Relaxed structures: amorphous Si71Mg24La5 oxynitride with 53% N

A learned potential made each cell by melting and quenching, and DFT then relaxed it at 0 K.

A cell of the glass, with its volume free (La2Mg10N30O26Si29), relaxed in r2SCAN+rVV10:
97
Lattice="10.3559 0 0 0 10.3559 0 0 0 10.3559" pbc="T T T"
O 2.729 7.601 0.194
N 1.649 3.125 0.282
Si 3.486 3.095 0.412
N 7.273 0.644 0.518
Si 2.4 0.428 0.849
N 0.688 0.651 1.049
Si 0.259 2.327 1.023
O 4.981 9.101 1.042
Si 6.435 2.017 1.095
O 3.742 4.535 1.125
La 6.012 5.433 1.133
O 9.481 6.156 1.099
La 1.554 5.555 1.183
Si 3.625 8.332 1.409
N 3.35 1.716 1.521
O 9.807 8.585 1.73
O 7.201 3.257 1.784
O 7.33 7.587 1.764
N 2.376 9.392 1.955
Si 8.878 7.276 2.124
Mg 6.728 9.512 2.076
Si 0.54 9.695 2.163
O 5.77 1.194 2.396
O 4.059 7.135 2.458
N 10.137 2.745 2.601
Si 4.342 1.849 2.892
Mg 8.22 2.157 3.187
N 1.166 6.449 3.359
O 7.917 10.341 3.588
N 4.764 3.241 3.701
O 2.088 3.637 3.727
N 0.521 9.926 3.783
N 8.835 6.778 3.854
O 5.311 8.867 3.889
Mg 2.462 9.672 3.916
O 3.887 0.683 4
Si 0.574 3.111 4.026
Si 4.569 7.197 4.088
O 6.076 6.511 4.19
Si 10.28 6.042 4.41
Si 3.499 4.005 4.516
N 3.619 5.706 4.617
Si 2.202 6.643 4.67
N 10.083 4.398 4.848
Si 5.047 10.16 4.821
O 7.822 2.978 4.994
Si 7.497 6.839 4.969
N 3.138 8.06 4.976
O 0.718 1.883 5.194
Si 7.873 10.017 5.183
Si 0.349 0.182 5.272
Mg 5.914 2.813 5.396
N 6.381 0.619 5.603
Si 8.702 4.092 5.785
O 0.928 6.583 5.816
N 7.453 8.385 5.76
N 9.236 0.102 6.099
N 3.464 3.274 6.09
N 7.772 5.502 6.12
N 4.261 9.999 6.311
N 1.582 9.982 6.372
Si 2.951 8.969 6.479
Mg 2.375 1.619 6.675
Si 5.63 0.184 7.151
O 9.157 3.529 7.284
Mg 9.74 1.617 7.409
Si 3.937 4.111 7.441
N 5.982 6.851 7.478
Si 7.114 8.183 7.495
N 5.667 4.004 7.609
Si 6.844 5.375 7.628
O 3.504 5.68 7.559
Mg 1.519 6.437 7.743
Mg 9.876 9.159 7.809
N 3.254 8.068 7.939
O 5.03 1.445 8.021
O 1.118 2.38 7.954
O 8.525 7.766 8.202
N 6.36 9.515 8.205
Si 4.481 6.854 8.287
N 7.509 2.241 8.644
Si 5.905 2.666 8.714
O 0.851 8.138 8.841
O 9.372 0.287 8.873
O 3.208 3.538 8.861
Si 8.592 3.604 8.929
Si 1.392 3.588 8.993
N 0.691 5.114 8.988
N 7.756 5.066 9.066
Si 2.334 8.676 9.293
Mg 9.35 6.4 9.436
Si 8.39 1.188 9.738
N 2.931 10.204 9.699
O 4.884 6.455 9.783
Mg 5.219 10.156 9.815
N 9.393 2.638 10.147
N 5.262 2.709 10.314

A cell of the glass, with its volume free (La2Mg10N30O28Si30), relaxed in r2SCAN+rVV10:
100
Lattice="10.6725 0 0 0 10.6725 0 0 0 10.6725" pbc="T T T"
O 5.639 0.674 0.016
O 1.398 2.124 0.003
Mg 2.075 0.215 0.31
Si 0.326 8.439 0.373
Si 5.476 2.274 0.473
Si 0.18 3.02 0.691
Si 2.514 3.157 0.881
N 0.343 10.071 0.933
N 1.246 4.319 1.035
Si 5.277 10 0.987
La 8.293 6.038 1.095
Si 8.1 2.668 1.163
N 8.302 0.999 1.322
O 10.323 7.199 1.256
Mg 3.295 8.138 1.548
N 3.775 10.54 1.643
Si 9.92 0.361 1.751
N 10.584 2.008 2.176
N 5.459 2.215 2.18
N 6.486 9.714 2.196
N 2.741 2.346 2.378
Mg 0.791 5.827 2.39
N 7.86 3.648 2.533
O 5.456 4.889 2.527
Si 4.054 1.257 2.649
Si 7.632 0.215 2.726
O 2.127 7.15 2.829
N 4.767 7.677 2.907
N 9.148 10.079 2.969
Si 6.228 3.51 3.053
Si 1.28 2.361 3.235
Si 5.479 6.263 3.371
N 7.121 6.942 3.391
Si 6.149 8.535 3.386
Mg 9.534 3.603 3.729
O 9.527 5.689 3.671
O 0.882 3.842 3.802
O 0.469 8.666 3.964
N 7.196 0.985 4.123
Si 1.934 8.054 4.148
Si 9.882 9.524 4.349
N 4.263 1.034 4.355
Si 8.409 6.568 4.44
N 1.393 1.296 4.597
N 2.94 9.303 4.552
N 5.872 3.358 4.778
Si 2.832 0.245 4.948
Si 5.844 1.589 4.872
O 5.031 5.889 4.931
O 8.96 8.155 4.921
O 6.264 9.028 4.953
O 2.003 6.976 5.431
O 9.82 2.756 5.548
O 3.299 3.896 5.644
Si 4.768 4.411 5.639
N 9.78 10.591 5.619
Si 10.64 1.324 5.707
Mg 1.47 3.582 5.713
Mg 7.656 10.344 5.811
N 8.223 6.167 6.139
La 4.344 8.116 6.196
O 6.278 1.155 6.408
O 0.449 5.013 6.508
O 2.881 0.2 6.587
Si 9.031 7.628 6.574
Mg 9.308 4.377 6.707
Si 1.166 6.433 6.756
O 0.828 1.685 7.127
N 10.638 7.562 7.166
O 5 4.985 7.278
N 8.599 8.97 7.506
Si 1.807 0.503 7.784
Si 6.349 1.194 8.025
Mg 6.918 5.863 7.955
N 2.346 6.281 7.955
O 5.815 7.609 8.096
Si 10.221 8.91 8.186
O 0.705 10.046 8.186
O 8.158 4.307 8.309
Si 3.634 5.212 8.326
O 3.29 8.665 8.253
O 6.123 10.317 8.341
O 2.989 3.703 8.405
O 7.805 1.751 8.524
O 5.169 2.218 8.451
N 2.877 0.855 9.045
Mg 7.266 8.802 8.958
Si 3.648 2.367 9.067
Mg 4.344 10.035 9.101
Si 2.761 7.445 9.231
Si 8.05 3.132 9.407
N 4.08 6.257 9.657
O 9.951 8.479 9.729
Si 5.475 7.263 9.775
N 7.057 6.753 10.067
N 1.933 8.07 10.555
N 5.008 8.717 10.583
N 3.957 2.908 10.665
N 6.861 3.127 10.656
N 9.316 3.23 10.653

A cell of the glass, with its volume free (La2Mg10N30O26Si29), relaxed in r2SCAN+rVV10:
97
Lattice="10.5743 0 0 0 10.5743 0 0 0 10.5743" pbc="T T T"
O 7.42 7.681 0.288
N 0.357 2.253 0.442
Mg 7.797 10.07 0.391
O 4.736 0.566 0.458
O 8.318 1.356 0.533
Mg 0.161 6.616 0.614
N 2.397 3.619 0.772
Mg 6.784 2.542 1.037
O 2.331 0.687 1.109
Si 3.279 5.116 1.054
N 3.549 8.704 1.125
Si 9.592 1.786 1.382
N 0.695 8.698 1.358
Si 3.718 10.383 1.419
Si 1.777 2.211 1.457
N 2.087 6.349 1.452
Si 8.024 7.379 1.772
Si 2.143 7.999 1.867
N 9.272 6.311 2.051
O 9.125 3.03 2.317
N 8.481 8.987 2.341
O 6.375 1.227 2.384
Si 10.21 9.44 2.408
N 10.24 0.594 2.503
N 4.227 5.307 2.508
O 6.631 6.927 2.541
O 6.803 3.927 2.613
Mg 4.683 7.493 2.612
N 4.039 0.05 3.081
O 1.524 2.386 3.089
Si 5.365 4.392 3.392
Si 5.241 1.243 3.476
Si 8.182 3.545 3.541
Mg 2.413 5.574 3.579
N 2.463 8.243 3.638
Si 9.527 6.052 3.717
Si 0.611 1.203 3.813
N 4.595 2.843 3.773
Si 8.619 8.833 4.137
N 10.357 8.932 4.113
Si 6.592 6.804 4.239
Si 3.064 9.823 4.239
N 0.556 6.239 4.323
O 1.681 0.114 4.413
N 9.039 4.63 4.465
N 5.491 8.044 4.48
O 7.819 2.369 4.573
N 8.275 7.19 4.633
Si 1.021 7.829 4.606
N 6.004 5.295 4.715
O 5.733 0.875 4.98
N 7.98 10.083 4.989
Si 3.556 3.009 5.101
O 10.515 1.661 5.192
Si 7.303 1.05 5.27
N 2.903 4.517 5.296
N 3.724 9.825 5.807
La 0.439 4.008 5.854
Si 4.966 8.643 5.932
Mg 4.596 5.501 6.147
O 1.452 8.139 6.17
Mg 0.281 10.333 6.179
N 3.254 2.052 6.382
Mg 8.431 6.224 6.592
O 4.034 7.343 6.65
Si 7.867 9.867 6.718
O 7.588 0.949 6.885
Si 3.253 0.473 7.003
N 6.241 9.173 6.988
N 9.37 9.323 7.232
Si 2.452 7.386 7.303
O 9.875 5.259 7.44
O 1.712 0.145 7.483
Mg 2.949 3.914 7.658
N 1.897 5.829 7.651
O 4.813 4.485 7.784
N 7.947 7.3 8.258
N 4.359 0.254 8.373
Si 0.408 5.921 8.475
Si 5.599 9.579 8.497
O 1.524 3.074 8.619
O 2.661 8.313 8.627
Si 9.249 8.331 8.636
N 0.041 7.433 9.135
O 5.49 8.079 9.288
Si 5.221 4.461 9.374
Si 6.865 7.016 9.447
O 6.516 10.572 9.464
Si 5.22 1.206 9.597
O 6.566 5.432 9.582
La 1.059 9.847 9.606
N 5.565 2.823 9.876
O 0.358 4.983 9.918
O 9.263 9.462 9.864
Mg 3.73 7.41 9.99
Si 1.12 3.527 10.09
N 4.06 5.419 10.186

A cell of the glass, with its volume free (La2Mg10N30O26Si29), relaxed in r2SCAN+rVV10:
97
Lattice="10.467 0 0 0 10.467 0 0 0 10.467" pbc="T T T"
O 5.985 4.166 0.03
N 7.432 10.364 0.024
Si 7.077 5.371 0.177
N 10.106 6.971 0.169
Si 3.061 10.128 0.287
O 0.079 4.173 0.447
N 4.756 10.061 0.562
N 2.305 5.97 0.653
Si 5.935 2.723 0.796
N 2.118 1.118 0.867
Si 0.558 5.713 0.852
Si 3.1 2.6 1.037
N 9.644 0.383 1.183
Mg 6.498 8.579 1.165
N 2.411 8.853 1.197
Mg 10.374 8.741 1.41
N 4.695 7.093 1.507
Si 3.006 7.208 1.612
N 7.287 2.274 1.731
N 4.609 2.355 1.78
O 7.064 5.333 1.838
Si 8 0.689 1.917
Si 0.699 1.015 2.052
O 2.58 3.71 2.102
Mg 5.062 0.451 2.466
O 6.911 10.044 2.535
N 0.368 5.444 2.594
Si 5.823 6.34 2.551
N 0.468 2.459 2.905
O 7.007 7.457 2.859
Si 2.252 9.246 2.939
Si 1.212 3.938 2.963
O 9.801 7.746 3.099
N 0.902 10.176 3.11
Mg 8.572 5.92 3.182
N 2.213 7.505 3.189
Si 7.547 2.713 3.389
O 8.442 1.239 3.549
Mg 4.225 3.692 3.5
Si 0.657 6.89 3.544
O 3.683 9.9 3.617
O 8.373 4.036 3.814
N 5.166 5.516 3.841
N 6.097 2.811 4.248
O 2.179 4.455 4.232
Mg 10.166 1.673 4.588
La 7.547 8.875 4.617
N 5.207 8.102 5.035
Si 4.385 9.528 5.15
O 3.702 2.015 5.157
N 0.651 6.527 5.206
Si 4.859 6.46 5.181
O 8.437 6.529 5.281
N 5.717 0.183 5.369
Si 5.367 1.898 5.399
Si 1.941 5.427 5.52
O 1.085 1.282 5.99
O 8.947 2.418 5.979
N 3.368 6.102 6.024
La 7.591 4.137 6.125
Si 9.766 6.881 6.18
Si 2.671 1.227 6.283
N 3.281 10.02 6.399
O 1.304 4.306 6.486
O 9.636 8.531 6.483
O 5.68 6.013 6.62
Si 6.272 0.455 7.046
N 5.99 2.174 6.987
O 7.704 10.059 7.009
Mg 10.051 1.66 7.304
Si 4.227 6.341 7.512
N 9.863 5.978 7.648
O 3.012 1.995 7.658
Si 0.57 4.693 7.845
Si 8.956 9.28 7.815
Si 3.817 9.467 7.979
N 4.018 7.845 8.23
N 5.385 10.217 8.309
Mg 4.588 3.03 8.498
N 0.048 3.235 8.498
N 9.749 0.061 8.639
O 8.504 7.987 8.699
N 4.281 5.278 8.813
O 1.624 5.416 8.806
O 2.769 10.134 9.13
Mg 1.789 1.997 9.157
Si 9.225 6.59 9.221
N 8.405 5.017 9.629
Si 2.889 4.99 9.747
O 5.732 1.873 9.847
Si 9.482 3.634 9.782
Si 5.847 0.22 9.887
Mg 4.857 7.052 9.885
Si 8.936 0.597 10.027
O 8.689 2.239 9.957
N 3.037 3.327 10.014
O 6.732 6.914 10.298

A cell of the glass, with its volume free (La2Mg10N30O28Si30), relaxed in r2SCAN+rVV10:
100
Lattice="10.6558 0 0 0 10.6558 0 0 0 10.6558" pbc="T T T"
O 5.897 6.247 0.04
N 7.494 8.342 0.326
O 4.886 4.014 0.381
N 7.71 0.483 0.497
Si 4.193 2.564 0.617
N 5.541 1.559 0.725
Mg 1.723 3.464 0.706
N 2.217 7.74 0.709
O 2.677 5.15 0.973
Si 7.027 6.785 0.992
Si 8.312 9.666 0.989
N 1.55 10.424 1.12
Mg 9.708 2.106 1.245
N 8.23 5.594 1.344
O 10.638 3.915 1.557
Si 6.863 1.449 1.791
O 3.138 2.567 1.843
N 9.624 9.584 1.934
La 10.276 7.27 2.042
N 7.927 2.706 2.261
O 6.199 7.236 2.345
Si 0.453 10.325 2.426
Si 8.088 4.396 2.621
Mg 3.013 6.151 2.629
O 6.687 0.321 2.992
Si 0.223 4.405 3.115
O 1.032 5.814 3.1
N 0.056 1.079 3.276
O 1.119 9.039 3.299
O 6.789 5.017 3.644
Mg 3.356 2.899 3.685
N 5.416 2.432 3.839
O 1.311 3.412 3.81
N 9.334 4.373 3.801
Si 6.888 7.016 3.768
O 8.481 7.066 3.782
N 4.116 4.81 4.143
Mg 8.839 1.989 4.177
Si 6.05 0.972 4.389
Si 0.969 1.908 4.447
Si 5.586 3.999 4.36
N 3.231 7.34 4.42
Si 1.906 8.371 4.577
O 6.179 7.659 4.983
O 4.831 10.63 4.981
N 2.491 1.664 5.119
O 7.382 1.079 5.348
Mg 8.841 5.801 5.297
Si 3.625 5.927 5.31
N 0.614 7.459 5.28
O 2.499 9.643 5.424
O 10.384 2.268 5.51
Mg 4.616 8.571 5.568
Si 3.332 0.37 5.768
O 6.028 3.914 5.934
O 2.282 5.283 6.122
O 10.385 4.912 6.278
Si 0.917 6.079 6.379
O 8.9 7.605 6.468
Si 10.439 8.167 6.585
N 4.672 6.105 6.67
Si 10.179 3.308 6.788
O 7.495 5.787 6.887
Si 5.997 5.095 7.051
O 10.431 9.68 7.113
O 8.633 3.009 7.16
Mg 7.9 1.033 7.251
N 3.75 0.683 7.368
N 3.9 8.587 7.584
La 3.141 2.925 7.735
N 0.604 7.101 7.682
Si 7.886 7.244 7.784
N 0.627 2.961 7.994
Si 4.5 7.134 8.081
N 6.267 7.474 8.418
N 8.137 9.199 8.423
Si 3.897 10.019 8.476
N 5.795 4.424 8.575
Si 9.734 9.793 8.646
O 9.604 0.784 8.691
O 6.773 1.581 8.766
Mg 7.512 3.356 8.773
O 8.949 6.592 8.968
Si 10.378 2.209 9.216
Si 10.547 7.091 9.21
N 3.663 6.106 9.324
Si 6.727 8.821 9.363
N 5.48 10.004 9.479
N 2.528 10.161 9.538
N 0.005 8.784 9.767
O 9.137 3.137 9.875
Si 5.027 5.149 9.902
N 3.143 2.156 10.002
Si 6.286 0.751 10.06
N 0.603 5.946 10.194
Si 2.027 0.886 10.489
Si 2.305 6.282 10.528
N 0.594 1.827 10.571
Mg 9.624 4.845 10.643
Si 1.669 9.124 10.624

A cell of the glass, with its volume free (La2Mg10N30O26Si29), relaxed in r2SCAN+rVV10:
97
Lattice="10.4327 0 0 0 10.4327 0 0 0 10.4327" pbc="T T T"
N 0.244 3.777 0.007
Mg 4.723 3.957 0.026
Si 5.01 0.916 0.094
Mg 1.956 2.343 0.315
N 5.935 5.593 0.262
Si 7.646 5.795 0.367
N 1.923 8.882 0.521
O 7.953 10.05 0.545
Si 4.859 6.741 0.831
N 5.564 2.402 0.852
O 9.117 2.026 1.283
N 5.157 0.091 1.702
N 8.548 6.486 1.722
O 5.713 7.85 1.79
Mg 0.172 4.158 1.982
Mg 6.839 9.382 1.972
O 10.357 9.457 2.097
O 1.296 2.566 2.192
Si 1.538 9.208 2.172
Si 5.771 1.649 2.334
O 1.475 5.432 2.257
N 3.97 6.378 2.254
N 2.333 0.215 2.744
Si 8.873 1.947 2.858
O 3.644 3.805 3.003
Si 2.933 5.285 3
Si 4.032 0.05 3.071
O 9.062 3.57 3.189
Si 4.809 7.534 3.21
O 1.942 8.112 3.206
N 7.266 1.461 3.309
Si 8.381 6.991 3.348
Si 1.396 1.506 3.376
O 7.827 8.552 3.436
N 4.659 1.581 3.683
Mg 0.995 6.627 3.716
Mg 9.51 9.548 3.816
N 10.139 1.225 3.932
N 4.47 9.11 3.938
Si 3.73 2.853 4.324
O 9.862 7.584 4.325
N 8.074 5.747 4.444
Si 8.589 4.224 4.635
N 2.52 5.564 4.576
N 5.314 6.94 4.688
N 2.21 2.108 4.814
Si 6.955 1.686 5.104
O 7.203 3.397 5.154
Mg 6.285 5.472 5.421
Si 4.73 8.306 5.489
Si 9.771 1.774 5.647
O 4.402 3.679 5.605
N 9.809 3.572 5.725
N 8.3 0.981 5.875
Si 2.513 6.239 6.044
Si 10.097 7.542 6.043
O 5.805 1.536 6.224
N 3.192 7.828 6.248
O 0.655 8.89 6.156
Si 2.047 1.507 6.422
N 0.729 6.225 6.381
O 2.835 0.051 6.618
O 5.647 9.134 6.568
N 8.661 7.618 6.826
N 0.408 1.284 6.912
Si 0.007 4.733 6.918
Si 2.142 8.977 6.881
Mg 7.704 9.428 6.85
Si 3.849 3.799 7.166
O 3.313 5.352 7.236
O 2.928 2.48 7.36
N 6.61 5.616 7.39
Mg 4.944 0.321 7.482
O 9.081 5.049 7.738
La 7.128 3.3 7.834
Si 8.038 6.401 7.851
O 1.07 4.195 8.01
Si 10.004 0.823 8.423
O 4.896 3.746 8.391
N 8.888 9.962 8.498
Mg 5.118 6.088 8.597
N 2.059 8.869 8.566
N 6.112 0.59 9.195
N 8.821 1.915 9.151
Si 7.773 0.369 9.542
O 0.822 0.704 9.547
N 8.133 6.8 9.502
Si 1.362 4.694 9.576
O 1.323 6.373 9.678
Si 2.415 7.645 9.799
Si 2.176 10.14 9.757
N 3.999 7.188 9.882
N 3.383 0.844 9.979
O 2.779 4.093 10.108
Si 9.195 3.038 10.387
O 8.024 4.164 10.411
La 9.616 8.32 10.419
